Relaxed point defects in SmIrSi3 (I4mm)

Each is one defect in a periodic cell, named by the atoms that it adds and removes. Nearby atoms may have rearranged, and its site needn't be the most stable one. Unless it was free, the lattice is the bulk crystal's, which may come from another functional.

One interstitial H atom (HIr2Si6Sm2), relaxed in r2SCAN with the lattice free:
11
Lattice="0.1804 -0.0028 -9.7599 -1.8966 2.0908 -14.6007 4.3581 4.2144 -0.0755" pbc="T T T"
Ir 2.641 6.234 -21.127
Sm 0.475 4.068 -19.587
Si 2.468 6.233 -18.781
Si -0.05 2.02 -17.138
Ir 0.393 4.108 -16.224
Sm -1.856 2.066 -14.587
Si 0.48 4.105 -13.886
Si 0.268 2.103 -12.36
Si 2.521 4.125 -12.444
H 0.74 2.018 -8.763
Si 2.353 4.028 -7.513
